Relaxed point defects in LiK3Nb4O12 (P4mm)

Each is one defect in a periodic cell, named by the atoms that it adds and removes. Nearby atoms may have rearranged, and its site needn't be the most stable one. Unless it was free, the lattice is the bulk crystal's, which may come from another functional.

O in place of one Li atom (K12Li3Nb16O49, charge -2, atomic moments summing to 0.8 μB), loosely relaxed in r2SCAN:
80
Lattice="-7.9298 -7.9298 0 7.9298 -7.9298 0 0 -7.9298 8.2221" pbc="T T T"
K 3.93 -7.93 0.112
O -2.036 -13.821 0.226
K -3.936 -11.896 0.152
K 0.01 -11.886 0.156
K 3.994 -11.893 0.153
O 5.892 -9.967 0.226
O -1.973 -9.947 0.213
O 2.029 -9.927 0.228
K -3.919 -7.929 0.171
O -1.972 -5.914 0.214
O 2.028 -5.931 0.228
K 0.009 -3.972 0.156
O 2.01 -13.86 0.259
O -5.919 -9.928 0.258
O -0.678 -15.859 1.053
Nb -1.829 -14.089 2.059
Nb 1.994 -13.905 2.127
Nb -1.934 -9.969 2.084
Nb -5.935 -9.883 2.126
Nb 2.072 -9.925 2.099
Nb 6.1 -9.7 2.059
Nb -1.934 -5.89 2.085
Nb 2.072 -5.932 2.1
O 2.001 -15.86 2.326
O 3.979 -13.883 2.299
O -3.952 -13.784 2.27
O -5.97 -11.892 2.307
O -1.934 -11.912 2.261
O 1.959 -11.896 2.307
O 5.993 -11.877 2.261
O 3.978 -10.004 2.271
O -3.951 -9.909 2.298
O 0.028 -9.843 2.325
O -1.928 -7.93 2.299
O 1.983 -7.929 2.35
O 0.027 -6.017 2.329
O 0.034 -17.934 2.412
O 0.034 -13.79 2.419
O 5.376 -7.929 2.468
Li 0.007 -7.93 2.76
K -0.005 -19.844 4.235
K 3.998 -15.86 4.213
K -3.933 -11.911 4.204
K -0.005 -11.874 4.237
K 3.996 -11.878 4.204
O -1.977 -17.813 4.339
O -1.978 -13.906 4.341
O 2.044 -17.87 4.366
K -4.09 -15.858 4.372
O -5.94 -13.864 4.393
O 5.968 -13.881 4.362
O 2.044 -13.848 4.367
O -1.96 -9.909 4.361
O 1.988 -9.924 4.392
Nb -2.011 -17.836 6.193
Nb 1.954 -17.845 6.216
Nb -5.999 -13.885 6.247
Nb -2.011 -13.881 6.194
Nb 1.954 -13.872 6.218
Nb 5.926 -13.884 6.211
Nb -2.003 -9.903 6.21
Nb 1.931 -9.901 6.246
O -1.918 -19.823 6.371
O 1.986 -19.824 6.425
O -3.948 -17.828 6.402
O 0.018 -17.782 6.439
O 3.986 -17.815 6.387
O -3.949 -13.889 6.404
O 0.018 -13.935 6.443
O 3.986 -13.904 6.39
O -1.918 -11.895 6.371
O 1.987 -11.894 6.425
O 0.008 -21.861 6.505
O -5.95 -15.859 6.507
O -1.899 -15.859 6.472
O 1.95 -15.859 6.461
O 6.026 -15.859 6.485
O 0.009 -9.856 6.505
Li 0.007 -15.859 6.963
Li -0.061 -7.929 7.424

O in place of one Nb atom (K12Li4Nb15O49, charge -1), loosely relaxed in r2SCAN:
80
Lattice="-7.9298 -7.9298 0 7.9298 -7.9298 0 0 -7.9298 8.2221" pbc="T T T"
K -3.972 -11.876 0.119
K 3.957 -7.928 0.094
K -0.016 -3.946 0.119
O -1.912 -13.892 0.23
K 0.027 -11.932 0.158
K 3.908 -11.936 0.166
O -1.967 -9.93 0.219
O 5.957 -9.898 0.201
O 2.016 -9.832 0.158
K -4.037 -7.876 0.16
O 1.989 -5.959 0.215
O -1.945 -5.924 0.154
O -5.962 -9.773 0.253
O 1.156 -14.544 0.481
O 1.332 -14.335 1.766
Nb 1.98 -9.96 2.047
Nb -2.111 -5.941 2.038
Nb -2.062 -13.893 2.08
Nb -5.964 -9.924 2.11
Nb -1.96 -9.88 2.079
Nb 5.945 -9.911 2.058
Nb 1.876 -5.98 2.057
O -3.916 -13.908 2.219
O -5.917 -11.893 2.236
O 5.947 -11.872 2.24
O 1.972 -11.759 2.159
O 4.002 -9.782 2.245
O -3.902 -6.017 2.151
O -0.015 -17.892 2.346
O -1.841 -11.929 2.27
O -3.937 -9.892 2.256
O 0.011 -9.799 2.323
O -1.885 -7.934 2.307
O -1.792 -15.839 2.374
O 0.191 -13.994 2.418
O 1.944 -7.862 2.406
O 0.014 -5.971 2.367
O 1.787 -15.99 2.691
Li 0.005 -7.912 2.875
Li -0.034 -16.047 3.274
K 3.881 -11.953 4.081
K -0.039 -19.816 4.209
K -3.947 -15.869 4.214
K 3.9 -15.779 4.166
K -3.916 -11.86 4.19
K 0.094 -11.929 4.167
O -1.996 -17.85 4.342
O -1.961 -13.866 4.328
O 5.913 -13.851 4.319
O -5.844 -13.766 4.26
O -1.965 -9.911 4.32
O 2.027 -9.921 4.341
O 2.014 -17.952 4.364
O 2.045 -13.775 4.451
Nb -5.946 -13.863 6.059
Nb -2.021 -17.845 6.2
Nb 1.956 -17.833 6.238
Nb -1.97 -13.867 6.218
Nb 1.981 -13.858 6.216
Nb 5.936 -13.874 6.168
Nb -1.994 -9.89 6.174
Nb 1.95 -9.894 6.185
O 0.042 -21.837 6.363
O -1.932 -19.822 6.399
O -3.96 -17.792 6.41
O 0.005 -17.788 6.42
O 3.989 -17.818 6.363
O -1.911 -15.858 6.431
O 1.937 -15.871 6.379
O -5.97 -15.805 6.405
O 6.042 -15.842 6.441
O -3.981 -13.888 6.429
O -0.004 -13.936 6.427
O 4.007 -13.889 6.434
O -1.931 -11.878 6.364
O 0.016 -9.811 6.439
O 1.981 -19.867 6.503
O 1.968 -11.836 6.466
Li -0.001 -15.859 7.009
Li 0.024 -7.878 7.164

O in place of one Nb atom (K12Li4Nb15O49, charge -3), loosely relaxed in r2SCAN:
80
Lattice="-7.9298 -7.9298 0 7.9298 -7.9298 0 0 -7.9298 8.2221" pbc="T T T"
K 3.934 -11.922 0.142
O 2.025 -9.948 0.149
K 0.119 -12.03 0.193
K -3.964 -11.888 0.167
O -1.985 -9.923 0.222
O 5.951 -9.917 0.201
K 3.952 -7.929 0.158
K -4.096 -7.811 0.191
O -2.013 -5.915 0.15
K -0.003 -3.977 0.161
O -1.854 -13.911 0.259
O -5.97 -9.779 0.257
O 2.059 -5.874 0.337
O 0.869 -15.011 1.594
Nb 1.984 -10.022 2.042
Nb -2.089 -5.931 2.043
Nb -2.01 -13.893 2.116
Nb -5.978 -9.932 2.116
Nb -1.961 -9.877 2.081
Nb 5.939 -9.908 2.062
O 4.062 -13.923 2.238
O 1.923 -11.801 2.239
Nb 1.905 -6.023 2.249
O -3.896 -13.898 2.256
O -1.889 -11.905 2.272
O 5.989 -11.876 2.264
O -5.981 -11.817 2.253
O 3.978 -9.883 2.251
O -3.974 -9.822 2.265
O -0.009 -9.814 2.308
O -1.893 -7.937 2.32
O -0.032 -17.805 2.365
O -1.972 -15.891 2.373
O 1.929 -7.928 2.374
O 0.004 -6.001 2.368
O 1.689 -15.787 2.486
O 0.058 -14.173 2.48
Li -0.004 -7.934 2.846
Li -0.156 -15.989 3.284
K 3.867 -11.992 4.107
K -0.014 -19.847 4.229
K -3.994 -15.87 4.231
K 3.852 -15.722 4.153
O -5.827 -13.746 4.221
K 0.128 -12.008 4.161
K -3.954 -11.875 4.2
O 2.005 -17.701 4.304
O -1.839 -13.874 4.304
O 5.89 -13.843 4.345
O 2.023 -9.978 4.344
O -1.972 -9.913 4.312
O -1.998 -17.861 4.356
O 2.053 -13.804 4.583
O 1.946 -19.743 6.201
Nb -2.017 -17.851 6.217
Nb 1.952 -17.825 6.195
O -3.886 -13.902 6.187
Nb -1.97 -13.881 6.197
Nb 5.94 -13.881 6.193
Nb -2 -9.904 6.169
Nb 1.952 -9.92 6.192
O -0.002 -21.864 6.334
O 3.986 -17.787 6.342
O -5.998 -15.864 6.331
Nb -5.953 -13.88 6.298
O -1.919 -19.816 6.429
O -3.958 -17.794 6.417
O -0.001 -17.748 6.418
O -1.899 -15.862 6.439
O 6.03 -15.857 6.445
Nb 1.978 -13.879 6.365
O -1.924 -11.875 6.353
O 0.003 -9.833 6.435
O 1.932 -15.85 6.545
O 0.009 -13.929 6.527
O 4.026 -13.887 6.506
O 1.969 -11.835 6.524
Li 0.005 -7.922 7.031
Li -0.007 -15.859 7.05
O -5.764 -13.701 8.076

O in place of one Nb atom (K12Li4Nb15O49, charge -5), loosely relaxed in r2SCAN:
80
Lattice="-7.9298 -7.9298 0 7.9298 -7.9298 0 0 -7.9298 8.2221" pbc="T T T"
O -1.941 -13.874 0.199
K 0.108 -12.016 0.248
K -3.978 -11.916 0.174
O 2.025 -9.967 0.192
O -5.919 -9.904 0.187
O -1.969 -9.908 0.217
O 5.954 -9.922 0.217
K 3.95 -7.916 0.172
O -2 -5.932 0.183
K 0.015 -3.982 0.168
K 3.826 -12.033 0.265
K -4.101 -7.804 0.272
O 1.99 -5.923 0.27
O 1.916 -13.677 1.176
Nb -1.908 -13.876 2.11
Nb -1.98 -9.896 2.083
Nb 1.978 -9.937 2.103
Nb 5.952 -9.892 2.087
Nb -5.963 -9.839 2.094
Nb -2.005 -5.935 2.086
Nb 1.991 -5.936 2.171
O -0.002 -17.784 2.334
O -1.919 -15.872 2.345
O -3.97 -13.914 2.291
O -5.977 -11.899 2.296
O -1.983 -11.864 2.27
O 6.027 -11.86 2.27
O -3.93 -9.92 2.258
O -0.009 -9.82 2.336
O 4.01 -9.829 2.253
O 1.997 -15.988 2.397
O 4.159 -13.913 2.375
O 1.985 -11.69 2.446
O -1.884 -7.947 2.358
O 1.925 -7.902 2.408
O 0.027 -6.017 2.425
O -0.14 -13.88 2.477
Li 0.223 -15.651 2.746
Li 0.029 -7.904 2.826
K 0.015 -19.836 4.225
K -3.964 -15.85 4.219
K 3.891 -15.781 4.171
K 0.088 -11.978 4.196
K 3.882 -12.001 4.154
K -3.967 -11.898 4.197
O -5.866 -13.796 4.287
O -2.018 -17.892 4.36
O 2.037 -17.862 4.375
O -2.02 -13.839 4.37
O 5.905 -13.818 4.384
O -1.999 -9.947 4.351
O 2.066 -9.927 4.378
O 1.996 -13.907 4.503
Nb -1.986 -17.855 6.223
Nb 1.986 -17.876 6.242
Nb -5.945 -13.92 6.197
Nb -1.991 -13.882 6.232
Nb 5.946 -13.876 6.237
Nb -1.988 -9.928 6.21
Nb 1.997 -9.942 6.231
O 1.882 -19.816 6.328
O 7.884 -13.981 6.285
O -3.948 -13.933 6.308
Nb 1.975 -13.918 6.283
O 1.855 -7.982 6.284
O -1.965 -19.82 6.447
O -3.961 -17.825 6.433
O -0.022 -17.789 6.43
O 3.965 -17.836 6.405
O -1.949 -15.878 6.449
O 5.973 -15.882 6.444
O -1.984 -11.895 6.424
O 1.901 -11.899 6.423
O -0.023 -9.874 6.428
O 1.872 -15.897 6.521
O -0.032 -13.961 6.473
O 3.964 -13.917 6.456
Li -0.012 -7.943 6.826
Li -0.023 -15.876 6.966
O -5.972 -13.95 8.07

O in place of one Nb atom (K12Li4Nb15O49, charge -2, atomic moments summing to 0.9 μB), loosely relaxed in r2SCAN:
80
Lattice="-7.9298 -7.9298 0 7.9298 -7.9298 0 0 -7.9298 8.2221" pbc="T T T"
K -3.989 -11.896 0.122
K -0.01 -11.853 0.148
K 3.949 -7.931 0.106
K -0.007 -3.956 0.14
O -1.905 -13.896 0.23
K 3.885 -11.93 0.207
O -5.91 -9.924 0.206
O -1.977 -9.922 0.222
O 5.962 -9.883 0.226
O 2.013 -9.849 0.19
K -4.09 -7.872 0.215
O 1.983 -5.97 0.223
O -1.954 -5.934 0.166
O 1.203 -14.512 0.295
O 1.279 -13.849 1.463
Nb -2.063 -13.888 2.083
Nb -5.955 -9.898 2.099
Nb -1.974 -9.886 2.086
Nb 1.974 -9.904 2.083
Nb 5.953 -9.893 2.089
Nb 1.864 -5.957 2.073
Nb -2.103 -5.935 2.052
O -3.913 -13.921 2.216
O 4.041 -13.891 2.171
O 5.972 -11.86 2.245
O 0.175 -14.022 2.289
O -5.917 -11.965 2.311
O -1.824 -11.935 2.268
O 1.993 -11.691 2.289
O -3.901 -10 2.279
O 0.003 -9.777 2.335
O 4.018 -9.762 2.257
O -1.926 -7.939 2.327
O 0.008 -17.855 2.352
O -1.784 -15.827 2.404
O 0.004 -6 2.387
O 1.998 -16.056 2.455
O 1.954 -7.859 2.466
Li 0.175 -15.888 2.937
Li -0.007 -7.907 2.894
K 3.86 -11.959 4.106
K -0.028 -19.82 4.207
K -3.943 -15.865 4.235
K 3.887 -15.798 4.155
K 0.1 -11.95 4.157
K -3.919 -11.887 4.206
O -5.835 -13.797 4.312
O -1.959 -13.849 4.345
O 5.882 -13.844 4.321
O -1.96 -9.925 4.344
O 2.027 -17.995 4.402
O -2.014 -17.884 4.351
O 2.001 -13.869 4.44
O 2.023 -9.89 4.385
Nb -5.96 -13.882 6.11
Nb 1.96 -17.859 6.249
Nb -2.028 -17.846 6.207
Nb -1.976 -13.872 6.236
Nb 1.968 -13.888 6.215
Nb 5.925 -13.875 6.17
Nb -1.994 -9.897 6.199
Nb 1.948 -9.914 6.235
O 0.006 -21.832 6.306
O -1.96 -19.831 6.415
O -3.962 -17.8 6.413
O -0.005 -17.812 6.426
O 3.987 -17.833 6.387
O -1.923 -15.867 6.429
O 1.921 -15.897 6.407
O -5.993 -15.822 6.441
O 6.025 -15.846 6.45
O -0.015 -13.955 6.448
O 3.986 -13.908 6.427
O -1.939 -11.886 6.393
O 1.949 -11.879 6.401
O -3.985 -13.9 6.46
O 0.002 -9.821 6.473
O 1.968 -19.888 6.557
Li -0.007 -15.882 6.979
Li -0.001 -7.874 7.175

O in place of one Nb atom (K12Li4Nb15O49, charge -4, atomic moments summing to 0.8 μB), loosely relaxed in r2SCAN:
80
Lattice="-7.9298 -7.9298 0 7.9298 -7.9298 0 0 -7.9298 8.2221" pbc="T T T"
O 1.915 -13.95 0.122
O -1.917 -13.876 0.226
K 0.033 -11.967 0.224
K 3.869 -11.989 0.235
K -3.985 -11.917 0.204
O 5.917 -9.953 0.236
O -5.927 -9.873 0.22
O -1.995 -9.937 0.225
O 2.014 -9.938 0.201
K -4.036 -7.897 0.218
K 3.941 -7.931 0.199
O 1.975 -5.954 0.197
O -1.992 -5.938 0.207
K -0.004 -3.988 0.193
O 0.982 -14.824 0.515
Nb -1.856 -13.942 2.145
Nb 1.962 -10.001 2.105
Nb -2.017 -9.939 2.102
Nb 5.95 -9.9 2.112
Nb -6.021 -9.786 2.137
Nb -2.065 -5.964 2.109
Nb 1.993 -5.941 2.08
O -0.033 -17.904 2.298
O -2.034 -15.9 2.316
O -3.984 -13.903 2.269
O 4.035 -13.92 2.282
O -5.966 -11.926 2.271
O -2 -11.877 2.306
O 5.958 -11.902 2.311
O 1.942 -11.831 2.276
O -3.948 -9.936 2.296
O 3.964 -9.912 2.303
O -0.017 -9.844 2.342
O 2.069 -15.953 2.44
O -1.914 -7.951 2.359
O 1.925 -7.929 2.358
O 0.015 -6.015 2.378
Li 1.877 -13.976 2.483
O -0.104 -13.8 2.493
Li 0.02 -7.92 2.742
K -0.026 -19.847 4.202
K -3.997 -15.881 4.199
K 3.929 -15.83 4.227
K 3.898 -11.955 4.171
K -3.977 -11.901 4.178
K 0.02 -11.915 4.234
O -5.891 -13.834 4.282
O -2.013 -17.886 4.374
O 2 -17.936 4.39
O -2.091 -13.872 4.397
O 5.9 -13.871 4.403
O 1.998 -9.958 4.397
O -1.987 -9.925 4.387
O 2.036 -13.842 4.453
Nb -5.992 -13.905 6.108
Nb -2.032 -17.86 6.234
Nb 1.936 -13.899 6.248
Nb -2.017 -9.912 6.242
O 0.01 -21.839 6.347
Nb 1.941 -17.872 6.252
Nb -2.036 -13.885 6.255
Nb 5.904 -13.89 6.267
Nb 1.934 -9.932 6.262
O 1.98 -19.861 6.439
O -1.951 -19.83 6.437
O -3.967 -17.822 6.42
O 3.968 -17.816 6.404
O -5.98 -15.856 6.369
O -0.03 -13.952 6.432
O -3.999 -13.908 6.439
O -1.951 -11.898 6.419
O -0.009 -17.808 6.454
O -1.929 -15.876 6.47
O 1.917 -15.893 6.451
O 6.036 -15.87 6.504
O 3.972 -13.926 6.456
O 1.963 -11.893 6.452
O -0.005 -9.863 6.49
Li -0.016 -15.875 6.903
Li 0.037 -7.884 7.21

K in place of one O atom (K13Li4Nb16O47, charge +3), loosely relaxed in r2SCAN:
80
Lattice="-7.9298 -7.9298 0 7.9298 -7.9298 0 0 -7.9298 8.2221" pbc="T T T"
K -3.919 -11.856 0.139
K -0.007 -11.875 0.149
K 3.993 -11.872 0.142
K -3.937 -7.941 0.144
K 4.006 -7.949 0.141
K -0.016 -3.929 0.15
K 0.001 -15.862 0.212
O -1.948 -13.882 0.244
O -5.926 -9.896 0.243
O 2.034 -9.908 0.241
O -1.965 -5.921 0.239
O 2.054 -5.914 0.22
O -1.964 -9.914 0.252
O 5.992 -9.89 0.255
Nb -1.993 -13.858 2.11
Nb -5.94 -9.928 2.107
Nb -1.982 -9.903 2.107
Nb 1.977 -9.917 2.083
Nb 5.932 -9.917 2.127
Nb -1.996 -5.941 2.083
Nb 1.98 -5.944 2.131
O 3.926 -13.896 2.168
O 1.981 -11.949 2.164
O 0.034 -17.753 2.345
O 1.944 -15.808 2.257
O -3.946 -13.896 2.26
O 0.062 -13.932 2.272
O -5.947 -11.893 2.264
O -1.921 -11.893 2.296
O 5.993 -11.891 2.297
O -3.947 -9.87 2.286
O 0.032 -9.852 2.319
O 3.985 -9.889 2.283
O -1.903 -7.913 2.334
O 1.949 -7.916 2.314
O 0.031 -5.994 2.281
O -1.871 -15.847 2.356
Li 0.018 -7.926 2.542
Nb 1.983 -13.871 2.599
Li -0.072 -15.946 3.213
K -0.018 -19.791 4.228
K -3.925 -15.88 4.223
O -5.873 -13.815 4.243
K -3.918 -11.853 4.213
K 4.021 -15.884 4.285
O 5.948 -13.844 4.347
K -0.022 -11.846 4.287
K 4.019 -11.85 4.274
O 2.047 -9.946 4.345
O -1.942 -17.82 4.36
O 2.019 -17.848 4.363
O -1.974 -13.869 4.365
O 2.033 -13.839 4.424
O -1.975 -9.925 4.357
Li 0.001 -7.931 5.722
Nb -5.925 -13.843 6.057
Nb -1.973 -17.82 6.223
Nb 1.97 -17.834 6.22
Nb -1.984 -13.875 6.22
Nb 5.932 -13.844 6.205
Nb -2.005 -9.919 6.215
Nb 2 -9.914 6.203
O 0.036 -9.814 6.347
O 0.069 -21.877 6.398
O -1.913 -19.812 6.406
O -3.935 -17.806 6.394
O 3.981 -17.828 6.4
O -5.976 -15.806 6.414
O 6.045 -15.847 6.372
O 0.033 -13.933 6.446
O 3.984 -13.886 6.395
O -1.921 -11.898 6.412
O 1.981 -11.89 6.42
O 1.982 -19.863 6.489
O 0.034 -17.778 6.457
O 1.958 -15.851 6.467
O -1.893 -15.845 6.48
O -3.982 -13.892 6.456
Nb 1.974 -13.868 6.477
Li -0.006 -15.884 7.046

Li in place of one O atom (K12Li5Nb16O47, charge +3), loosely relaxed in r2SCAN:
80
Lattice="-7.9298 -7.9298 0 7.9298 -7.9298 0 0 -7.9298 8.2221" pbc="T T T"
K 3.983 -11.856 0.137
K -3.9 -11.85 0.136
K -3.936 -7.938 0.129
K 4.007 -7.939 0.142
K -0.005 -3.898 0.135
K 0.004 -11.814 0.168
O -5.89 -9.917 0.216
O 2.033 -9.893 0.245
O 5.984 -9.907 0.235
O -1.982 -5.915 0.22
O 2.082 -5.923 0.211
Li -0.366 -14.953 0.251
O -1.991 -13.892 0.265
O -1.95 -9.901 0.257
O 0.097 -14.033 2.023
Nb -5.941 -9.875 2.062
Nb -1.977 -9.861 2.109
Nb 1.984 -9.867 2.091
Nb 5.951 -9.88 2.093
Nb -1.982 -5.913 2.061
Nb 1.964 -5.905 2.123
O 3.917 -13.901 2.164
Nb -2.023 -13.823 2.153
O 1.961 -11.945 2.182
O 0.025 -5.998 2.247
O 0.04 -17.784 2.318
O -1.863 -15.845 2.329
O 1.983 -15.834 2.267
O -3.946 -13.888 2.306
O -5.94 -11.901 2.262
O -1.88 -11.898 2.311
O 5.985 -11.899 2.292
O -3.935 -9.906 2.273
O 3.996 -9.894 2.271
O 0.037 -9.837 2.344
O -1.912 -7.901 2.345
O 1.96 -7.904 2.345
Nb 1.984 -13.846 2.559
Li 0.018 -7.911 2.745
Li -0.013 -15.931 3.01
K -0.007 -19.756 4.21
K -3.922 -15.88 4.229
K -3.93 -11.835 4.225
K 4.019 -15.875 4.274
O -1.917 -13.871 4.343
O -5.977 -13.821 4.27
K -0.004 -11.815 4.29
K 4.033 -11.848 4.263
O 2.075 -9.96 4.343
O -1.935 -17.82 4.354
O 2.026 -17.848 4.355
O 6.038 -13.864 4.37
O 1.952 -13.846 4.389
O -1.976 -9.904 4.365
Nb -5.932 -13.841 6.087
Li 0.049 -7.971 6.138
Nb -1.961 -17.807 6.21
Nb 1.976 -17.817 6.204
Nb -1.967 -13.863 6.216
Nb 5.946 -13.836 6.218
Nb -1.991 -9.899 6.225
Nb 2.012 -9.897 6.199
O 4.009 -13.899 6.349
O -1.857 -19.828 6.402
O -3.91 -17.845 6.394
O 3.988 -17.827 6.398
O 6.087 -15.851 6.447
O -5.931 -15.837 6.4
O -3.988 -13.895 6.424
O -1.928 -11.906 6.398
O 2.012 -11.912 6.407
O 0.054 -9.87 6.351
O 1.966 -19.867 6.472
O 0.042 -17.77 6.454
O -1.896 -15.839 6.47
O 1.97 -15.846 6.451
O 0.036 -13.932 6.471
Nb 1.979 -13.853 6.46
O 0.109 -21.968 6.708
Li 0.009 -15.878 7.058

Li in place of one Nb atom (K12Li5Nb15O48, charge -4), loosely relaxed in r2SCAN:
80
Lattice="-7.9298 -7.9298 0 7.9298 -7.9298 0 0 -7.9298 8.2221" pbc="T T T"
O -1.992 -13.863 0.196
K 0.08 -11.985 0.184
K 3.904 -11.959 0.176
K -3.986 -11.919 0.175
O -5.915 -9.932 0.19
O -1.979 -9.924 0.213
O 2.019 -9.933 0.187
O 5.943 -9.927 0.218
K 3.938 -7.907 0.179
K -4.059 -7.848 0.188
O -1.988 -5.933 0.188
K 0.019 -3.992 0.181
O 2.02 -5.913 0.29
Nb -1.891 -13.889 2.08
Li 2.008 -13.852 2.086
Nb 1.971 -9.984 2.073
Nb -1.989 -9.912 2.08
Nb 5.943 -9.912 2.087
Nb -5.965 -9.816 2.076
Nb -2.057 -5.954 2.075
O 4.051 -13.882 2.247
Nb 1.989 -5.939 2.227
O -0.007 -17.784 2.323
O -1.915 -15.87 2.344
O 1.948 -15.909 2.262
O -3.953 -13.909 2.301
O -0.046 -13.911 2.265
O -5.979 -11.876 2.299
O -1.966 -11.878 2.276
O 6.003 -11.871 2.276
O 1.966 -11.811 2.253
O -3.944 -9.901 2.261
O 3.99 -9.857 2.261
O -0.011 -9.836 2.32
O -1.916 -7.944 2.34
O 1.92 -7.934 2.36
O -0.012 -6.009 2.355
Li 0.121 -15.739 2.714
Li 0.024 -7.907 2.787
K 3.879 -11.984 4.144
K 0.016 -19.858 4.224
K -4 -15.84 4.223
K 3.874 -15.774 4.15
K 0.078 -11.982 4.162
K -3.988 -11.914 4.206
O -2.012 -17.883 4.347
O 2.015 -17.797 4.341
O -1.933 -13.859 4.346
O -5.904 -13.831 4.329
O -1.993 -9.937 4.339
O 5.9 -13.848 4.353
O 2.026 -9.969 4.352
O 1.979 -13.885 4.49
Nb -2.018 -17.855 6.205
Nb 1.949 -17.843 6.203
Nb -1.99 -13.886 6.21
Nb 5.925 -13.883 6.211
Nb -2.015 -9.922 6.195
Nb 1.952 -9.935 6.211
O 1.946 -19.783 6.31
O -3.924 -13.916 6.299
Nb 1.957 -13.901 6.296
O -0.029 -21.885 6.365
O -1.944 -19.826 6.412
O -3.961 -17.822 6.395
O -0.01 -17.781 6.423
O 3.971 -17.81 6.376
O -6.015 -15.895 6.375
O -1.922 -15.876 6.444
O 6.009 -15.873 6.447
Nb -5.963 -13.89 6.364
O 3.977 -13.916 6.422
O -1.945 -11.892 6.394
O 1.948 -11.89 6.436
O -0.008 -9.861 6.427
O 1.911 -15.876 6.529
O -0.014 -13.954 6.503
Li -0.007 -7.938 6.919
Li -0.019 -15.873 7.031
O -5.893 -13.822 8.215

Nb in place of one O atom (K12Li4Nb17O47, charge +3), loosely relaxed in r2SCAN:
80
Lattice="-7.9298 -7.9298 0 7.9298 -7.9298 0 0 -7.9298 8.2221" pbc="T T T"
K -3.914 -11.938 0.035
K 4.017 -11.854 0.036
K -3.905 -7.931 0.019
O 2.079 -13.884 0.125
K 0.032 -11.924 0.08
O -5.851 -9.905 0.127
K 4.016 -7.931 0.081
K 0.032 -3.938 0.079
O -1.939 -13.94 0.216
O 2.069 -10.019 0.175
O -1.985 -9.922 0.201
O 5.99 -9.852 0.215
O -1.984 -5.938 0.201
O 2.068 -5.842 0.178
Nb 2.13 -13.806 1.955
Nb -5.8 -9.984 1.956
Nb 2.029 -9.904 2.038
Nb 2.029 -5.957 2.039
Nb -1.937 -13.878 2.056
Nb -1.892 -9.901 2.063
Nb 5.993 -9.913 2.055
Nb -1.893 -5.961 2.064
O -1.914 -11.922 2.236
O 6.016 -11.87 2.236
O 1.96 -7.931 2.201
O 0.107 -17.726 2.276
O -3.888 -13.971 2.251
O 0.109 -13.999 2.277
O 4.008 -13.992 2.296
O -5.936 -11.889 2.302
O 1.994 -11.902 2.301
O 0.053 -9.866 2.253
O -3.921 -9.8 2.298
O 4.041 -9.823 2.251
O -1.847 -7.931 2.293
O 0.053 -5.996 2.257
O -1.615 -15.861 2.569
Li 0.064 -7.932 2.919
Nb 0.643 -15.863 3.155
K 0.027 -19.784 4.191
K -3.92 -11.902 4.195
K 0.026 -11.941 4.19
K 4.011 -11.892 4.195
K -3.834 -7.93 4.224
K 3.815 -7.932 4.207
O 1.742 -17.289 4.295
O 1.743 -14.431 4.295
O -5.918 -13.886 4.253
O 6.022 -13.849 4.285
O -1.906 -9.942 4.284
O 2.011 -9.906 4.253
O -1.9 -17.802 4.36
O -1.901 -13.919 4.361
Li -1.644 -15.858 4.465
Nb -5.978 -13.884 6.106
Nb 5.944 -13.901 6.133
Nb -1.985 -9.888 6.132
Nb 1.953 -9.924 6.107
O 1.991 -19.758 6.192
Nb -2.013 -17.895 6.243
Nb 1.939 -17.787 6.231
O 3.979 -17.783 6.246
Nb 1.937 -13.946 6.23
O 3.977 -13.935 6.248
Nb -2.014 -13.823 6.245
O 1.99 -11.958 6.195
O -3.946 -17.848 6.316
O -5.963 -15.86 6.343
O -3.946 -13.87 6.318
O 0.035 -21.848 6.405
O -1.919 -19.847 6.38
O -1.886 -15.859 6.355
O 6.072 -15.859 6.391
O -1.919 -11.872 6.379
O 0.035 -9.87 6.404
O 0.021 -17.782 6.489
O 0.02 -13.937 6.488
O 1.928 -15.859 6.686
Li 0.04 -7.932 7.028
Li -0.051 -15.86 7.207

Nb in place of one O atom (K12Li4Nb17O47, charge +5), loosely relaxed in r2SCAN:
80
Lattice="-7.9298 -7.9298 0 7.9298 -7.9298 0 0 -7.9298 8.2221" pbc="T T T"
K 3.979 -11.961 0.119
K -0.003 -11.927 0.106
K -3.952 -11.828 0.119
K -3.8 -7.93 0.137
K 4.02 -7.93 0.095
K -0.003 -3.933 0.107
O -1.94 -13.895 0.217
O 2.03 -9.95 0.223
O 5.99 -9.895 0.217
O 2.029 -5.91 0.224
O 1.894 -14.211 0.341
O -1.962 -9.947 0.265
O -6.035 -9.579 0.34
O -1.962 -5.912 0.266
Nb -7.072 -7.931 0.602
O 0.099 -17.235 2.132
O 0.099 -14.485 2.133
Nb -2.008 -13.895 2.065
Nb -1.919 -9.914 2.105
Nb 1.995 -9.882 2.088
Nb 5.922 -9.893 2.064
Nb 1.994 -5.976 2.088
Nb -1.919 -5.944 2.107
O 1.842 -11.954 2.215
O -6.088 -11.836 2.215
O -2.158 -15.86 2.311
O 3.935 -13.972 2.281
O -3.962 -13.786 2.257
O -1.839 -11.941 2.291
O 6.091 -11.848 2.293
O 3.968 -10.005 2.257
O -3.994 -9.818 2.279
O 0.044 -9.837 2.338
O -1.886 -7.93 2.333
O 1.99 -7.93 2.265
O 0.043 -6.022 2.34
Nb 2.031 -13.804 2.396
Nb -5.898 -9.987 2.395
Li 0.012 -7.929 2.784
Li -0.573 -15.86 3.631
K -3.956 -15.859 4.23
K -0.013 -19.845 4.299
O -1.825 -17.731 4.319
O 1.951 -17.74 4.328
K 4.061 -15.859 4.313
O -1.826 -13.988 4.319
O 1.95 -13.979 4.329
O -5.9 -13.902 4.325
O 5.92 -13.833 4.332
K -3.9 -11.926 4.265
K -0.014 -11.874 4.3
K 4.03 -11.863 4.265
O -2.01 -9.957 4.33
O 2.029 -9.889 4.324
Li -0.08 -7.93 5.968
Nb -1.95 -17.821 6.194
Nb -5.923 -13.864 6.173
Nb -1.95 -13.897 6.195
Nb 5.948 -13.854 6.189
Nb -1.982 -9.935 6.188
Nb 2.007 -9.926 6.173
O -0.009 -21.84 6.334
Nb 1.983 -17.828 6.337
O 5.975 -15.86 6.346
Nb 1.982 -13.891 6.337
O -0.009 -9.881 6.332
O 1.976 -19.861 6.42
O -1.992 -19.785 6.371
O 3.938 -17.851 6.372
O -3.961 -17.732 6.351
O -3.961 -13.99 6.353
O 3.938 -13.87 6.374
O -1.992 -11.935 6.371
O 1.976 -11.86 6.42
O 0.034 -17.808 6.463
O -1.851 -15.86 6.512
O 1.932 -15.86 6.516
O 0.034 -13.913 6.465
O -6.231 -15.86 6.649
Li -0.012 -15.861 7.177
